Relaxed structures: P63/mmc ZrNi3(0001) on Fm-3m YSb(100)

5 cells of ZrNi3(0001) on 6 of YSb(100), with [1-100] along [011]; the film is strained by +0.1% and −3.7% in the plane and +1.6% along its normal. The learned potential PET-MAD placed the film on the substrate, for up to three pairs of terminations. DFT then relaxed up to 6 Å on each side of the interface, with the rest of the substrate held and the rest of the film rigid, and the same atoms of each slab alone.

The interface (90 Ni, 24 Sb, 24 Y and 30 Zr atoms), relaxed in r2SCAN+rVV10:
168
Lattice="-8.7574 0 0 -4.3787 -13.136 0 0 0 35.84" pbc="T T F"
Sb -8.76 -13.128 6.553
Sb -4.381 -13.128 6.553
Sb -8.76 -8.75 6.553
Sb -4.381 -8.75 6.553
Sb -8.76 -4.371 6.553
Sb -4.381 -4.371 6.553
Y -10.95 -10.938 6.802
Y -6.572 -10.938 6.802
Y -6.572 -6.559 6.802
Y -2.193 -6.559 6.802
Y -6.572 -2.181 6.802
Y -2.193 -2.181 6.802
Y -8.757 -13.13 9.711
Y -4.378 -13.13 9.711
Y -8.757 -8.751 9.711
Y -4.378 -8.751 9.711
Y -8.757 -4.372 9.711
Y -4.378 -4.372 9.711
Sb -10.948 -10.94 9.791
Sb -6.569 -10.94 9.791
Sb -6.569 -6.561 9.791
Sb -2.191 -6.561 9.791
Sb -6.569 -2.183 9.791
Sb -2.191 -2.183 9.791
Sb -8.736 -8.758 12.743
Y -10.948 -10.946 12.819
Sb -4.392 -8.762 12.804
Y -2.194 -6.567 12.795
Sb -8.74 -4.381 12.818
Sb -4.382 -4.372 12.83
Sb -8.757 -0.005 12.84
Sb -4.365 -0.001 12.832
Y -6.55 -10.956 12.89
Y -6.546 -6.563 12.892
Y -6.563 -2.18 12.889
Y -2.185 -2.199 12.88
Y -8.81 -8.74 15.707
Sb -10.94 -6.642 15.808
Y -8.819 -13.035 15.908
Sb -10.918 -10.861 15.866
Y -4.357 -8.769 15.904
Y -8.823 -4.504 15.873
Y -4.405 -4.354 15.93
Y -0.041 -0.051 15.939
Sb -2.179 -2.275 16.025
Sb -6.542 -10.91 16.104
Sb -6.518 -6.617 16.109
Sb -6.571 -2.148 16.056
Ni -9.438 -10.159 18.327
Ni -5.069 -10.25 18.448
Ni -11.591 -8.869 18.445
Ni -9.439 -7.578 18.387
Ni -2.807 -3.612 18.406
Ni -9.419 -2.334 18.358
Ni -5.043 -2.254 18.379
Ni -7.186 -0.964 18.414
Ni -7.216 -11.555 18.47
Zr -7.18 -8.862 18.518
Ni -5.071 -7.482 18.471
Ni -7.228 -6.184 18.489
Ni -9.429 -12.902 18.597
Ni -5.053 -12.734 18.577
Zr -11.611 -11.506 18.602
Zr -2.865 -6.223 18.578
Ni -5.059 -4.992 18.553
Ni -9.43 -4.83 18.588
Zr -7.188 -3.603 18.613
Zr -2.815 -0.986 18.624
Ni -8.802 -8.87 20.541
Zr -8.721 -11.484 20.635
Ni -6.492 -10.256 20.62
Ni -10.855 -10.094 20.634
Zr -4.342 -8.867 20.597
Ni -10.859 -7.642 20.625
Ni -6.493 -7.472 20.628
Zr -8.726 -6.25 20.647
Zr -4.332 -3.611 20.611
Ni -6.472 -2.217 20.65
Zr -8.71 -0.991 20.619
Ni -10.862 -12.914 20.664
Ni -6.483 -12.701 20.677
Ni -4.411 -11.481 20.677
Ni -4.411 -6.249 20.673
Ni -6.484 -5.029 20.672
Ni -2.106 -4.823 20.654
Ni -8.786 -3.598 20.655
Ni -2.092 -2.382 20.651
Ni -4.406 -1.002 20.668
Ni -9.467 -12.898 22.797
Ni -5.085 -12.722 22.798
Zr -11.604 -11.489 22.809
Ni -7.163 -11.491 22.8
Ni -5.088 -10.26 22.793
Ni -9.466 -10.088 22.783
Ni -11.546 -8.868 22.786
Zr -7.229 -8.868 22.787
Ni -9.468 -7.652 22.783
Ni -5.086 -7.477 22.792
Ni -7.162 -6.245 22.802
Zr -2.847 -6.245 22.805
Ni -5.084 -5.014 22.797
Ni -9.469 -4.837 22.797
Zr -7.223 -3.613 22.811
Ni -2.787 -3.614 22.798
Ni -9.462 -2.386 22.799
Ni -5.083 -2.217 22.799
Ni -7.164 -0.986 22.802
Zr -2.845 -0.988 22.814
Ni -10.858 -12.903 24.947
Ni -6.478 -12.715 24.947
Ni -4.41 -11.497 24.947
Ni -6.479 -10.275 24.947
Ni -10.857 -10.088 24.947
Ni -8.789 -8.869 24.947
Ni -10.858 -7.648 24.947
Ni -6.478 -7.461 24.947
Ni -4.41 -6.242 24.947
Ni -6.479 -5.021 24.947
Ni -2.099 -4.834 24.947
Ni -8.789 -3.615 24.947
Ni -2.101 -2.394 24.947
Ni -6.478 -2.207 24.947
Ni -4.41 -0.988 24.947
Zr -8.719 -11.497 24.96
Zr -4.341 -8.87 24.96
Zr -8.719 -6.243 24.96
Zr -4.341 -3.615 24.96
Zr -8.719 -0.988 24.96
Ni -9.463 -12.877 27.118
Ni -5.084 -12.741 27.116
Zr -11.615 -11.495 27.094
Ni -7.182 -11.495 27.12
Ni -5.084 -10.25 27.118
Ni -9.462 -10.114 27.116
Ni -11.56 -8.868 27.12
Zr -7.236 -8.868 27.094
Ni -9.463 -7.623 27.118
Ni -5.084 -7.487 27.116
Ni -7.182 -6.241 27.12
Zr -2.858 -6.241 27.094
Ni -5.084 -4.996 27.118
Ni -9.462 -4.859 27.116
Zr -7.236 -3.613 27.094
Ni -2.803 -3.613 27.12
Ni -9.463 -2.368 27.118
Ni -5.084 -2.232 27.116
Ni -7.182 -0.986 27.12
Zr -2.858 -0.986 27.094
Ni -10.894 -12.828 29.194
Ni -6.515 -12.789 29.192
Ni -4.348 -11.497 29.2
Ni -10.894 -10.162 29.192
Ni -6.516 -10.201 29.194
Ni -8.726 -8.87 29.2
Ni -10.894 -7.574 29.194
Ni -6.515 -7.535 29.192
Ni -4.348 -6.243 29.2
Ni -6.516 -4.947 29.194
Ni -2.137 -4.908 29.192
Ni -8.726 -3.615 29.2
Ni -6.515 -2.28 29.192
Ni -2.137 -2.32 29.194
Ni -4.348 -0.988 29.2
Zr -8.717 -11.495 29.302
Zr -4.338 -8.868 29.302
Zr -8.717 -6.241 29.302
Zr -4.338 -3.613 29.302
Zr -8.717 -0.986 29.302

The strained slab of P63/mmc ZrNi3(0001) alone (90 Ni and 30 Zr atoms), relaxed in r2SCAN+rVV10:
120
Lattice="-8.7574 0 0 -4.3787 -13.136 0 0 0 24" pbc="T T F"
Zr -11.6 -11.502 6.604
Zr -7.221 -8.875 6.604
Zr -2.842 -6.247 6.604
Zr -7.221 -3.62 6.604
Zr -2.842 -0.993 6.604
Ni -9.404 -12.804 6.695
Ni -5.026 -12.826 6.697
Ni -7.231 -11.5 6.69
Ni -9.404 -10.199 6.697
Ni -5.025 -10.177 6.695
Ni -11.609 -8.873 6.69
Ni -5.026 -7.572 6.697
Ni -9.404 -7.55 6.695
Ni -7.231 -6.246 6.69
Ni -9.404 -4.945 6.697
Ni -5.025 -4.922 6.695
Ni -2.852 -3.619 6.69
Ni -9.404 -2.295 6.695
Ni -5.026 -2.317 6.697
Ni -7.231 -0.992 6.69
Ni -10.851 -12.89 8.762
Ni -6.474 -12.74 8.763
Zr -8.705 -11.501 8.809
Ni -4.381 -11.501 8.759
Ni -6.473 -10.263 8.762
Ni -10.852 -10.112 8.763
Ni -8.76 -8.874 8.759
Zr -4.326 -8.873 8.809
Ni -10.851 -7.636 8.762
Ni -6.474 -7.485 8.763
Zr -8.705 -6.246 8.809
Ni -4.381 -6.247 8.759
Ni -6.473 -5.009 8.762
Ni -2.095 -4.858 8.763
Ni -8.76 -3.619 8.759
Zr -4.326 -3.619 8.809
Ni -2.094 -2.382 8.761
Ni -6.474 -2.231 8.763
Zr -8.705 -0.992 8.809
Ni -4.381 -0.992 8.759
Ni -9.457 -12.908 10.936
Ni -5.078 -12.72 10.935
Zr -11.593 -11.501 10.91
Ni -7.147 -11.5 10.936
Ni -5.078 -10.281 10.936
Ni -9.457 -10.093 10.935
Ni -11.526 -8.873 10.936
Zr -7.214 -8.874 10.91
Ni -9.457 -7.654 10.936
Ni -5.078 -7.465 10.935
Ni -7.147 -6.246 10.936
Zr -2.835 -6.247 10.91
Ni -5.078 -5.027 10.935
Ni -9.457 -4.838 10.935
Zr -7.214 -3.619 10.91
Ni -2.769 -3.619 10.936
Ni -9.457 -2.399 10.936
Ni -5.078 -2.211 10.935
Ni -7.147 -0.992 10.936
Zr -2.835 -0.992 10.91
Ni -10.849 -12.906 13.074
Ni -6.469 -12.719 13.074
Zr -8.71 -11.501 13.087
Ni -4.401 -11.5 13.074
Ni -6.47 -10.279 13.074
Ni -10.847 -10.092 13.074
Ni -8.78 -8.873 13.074
Zr -4.331 -8.874 13.087
Ni -10.849 -7.652 13.074
Ni -6.469 -7.465 13.074
Zr -8.71 -6.247 13.087
Ni -4.401 -6.246 13.074
Ni -6.47 -5.025 13.074
Ni -2.09 -4.838 13.074
Ni -8.78 -3.619 13.074
Zr -4.331 -3.619 13.087
Ni -2.091 -2.398 13.074
Ni -6.469 -2.21 13.074
Zr -8.71 -0.992 13.087
Ni -4.401 -0.991 13.074
Ni -9.454 -12.881 15.245
Ni -5.074 -12.745 15.243
Zr -11.606 -11.499 15.221
Ni -7.172 -11.499 15.247
Ni -5.075 -10.254 15.245
Ni -9.453 -10.117 15.243
Ni -11.551 -8.872 15.247
Zr -7.227 -8.872 15.221
Ni -9.454 -7.627 15.245
Ni -5.074 -7.49 15.243
Ni -7.172 -6.244 15.247
Zr -2.848 -6.244 15.221
Ni -5.075 -4.999 15.245
Ni -9.453 -4.863 15.243
Zr -7.227 -3.617 15.221
Ni -2.793 -3.617 15.247
Ni -9.454 -2.372 15.245
Ni -5.074 -2.236 15.243
Ni -7.172 -0.99 15.247
Zr -2.848 -0.99 15.221
Ni -10.885 -12.832 17.321
Ni -6.506 -12.793 17.319
Ni -4.338 -11.501 17.327
Ni -10.884 -10.166 17.319
Ni -6.506 -10.205 17.321
Ni -8.717 -8.874 17.327
Ni -10.885 -7.578 17.321
Ni -6.506 -7.539 17.319
Ni -4.338 -6.246 17.327
Ni -6.506 -4.95 17.321
Ni -2.127 -4.912 17.319
Ni -8.717 -3.619 17.327
Ni -6.506 -2.284 17.319
Ni -2.127 -2.323 17.321
Ni -4.338 -0.992 17.327
Zr -8.708 -11.499 17.429
Zr -4.329 -8.872 17.429
Zr -8.708 -6.244 17.429
Zr -4.329 -3.617 17.429
Zr -8.708 -0.99 17.429
